Relaxed crystal structures

CsNbTe2 (P63/mmc), relaxed in r2SCAN+rVV10:
{"group": "P6_3/mmc", "cell": {"a": 3.878, "c": 18.736}, "sites": [["Cs", "2a", 0, 0, 0], ["Nb", "2b", 0, 0, 0.25], ["Te", "4f", "1/3", "2/3", 0.1575]]}

SrZrTe2 (P63/mmc), relaxed in r2SCAN+rVV10:
{"group": "P6_3/mmc", "cell": {"a": 4.126, "c": 16.015}, "sites": [["Sr", "2a", 0, 0, 0], ["Zr", "2b", 0, 0, 0.25], ["Te", "4f", "1/3", "2/3", 0.1387]]}

Na3Nb2VTe6 (P63/mcm), relaxed in r2SCAN+rVV10:
{"group": "P6_3/mcm", "cell": {"a": 6.662, "c": 15.837}, "sites": [["V", "2a", 0, 0, 0.25], ["Nb", "4c", "1/3", "2/3", 0.25], ["Na", "2b", 0, 0, 0], ["Na", "4d", "1/3", "2/3", 0], ["Te", "12k", 0.3285, 0, 0.141]]}

Rb2TiTe5 (I4/mcm), relaxed in r2SCAN+rVV10:
{"group": "I4/mcm", "cell": {"a": 8.63, "c": 15.766}, "sites": [["Rb", "4a", 0, 0, 0.25], ["Rb", "4c", 0, 0, 0], ["Ti", "4b", 0, 0.5, 0.25], ["Te", "4d", 0, 0.5, 0], ["Te", "16l", 0.1649, 0.6649, 0.1428]]}

KNbTe2 (P21/m), relaxed in r2SCAN+rVV10:
{"group": "P2_1/m", "cell": {"a": 6.77, "b": 3.85, "c": 8.621, "beta": 90}, "sites": [["K", "2e", 0.2767, 0.25, 0.5203], ["Nb", "2e", 0.1846, 0.25, 0.0056], ["Te", "2e", 0.9047, 0.25, 0.7707], ["Te", "2e", 0.5769, 0.25, 0.1675]]}
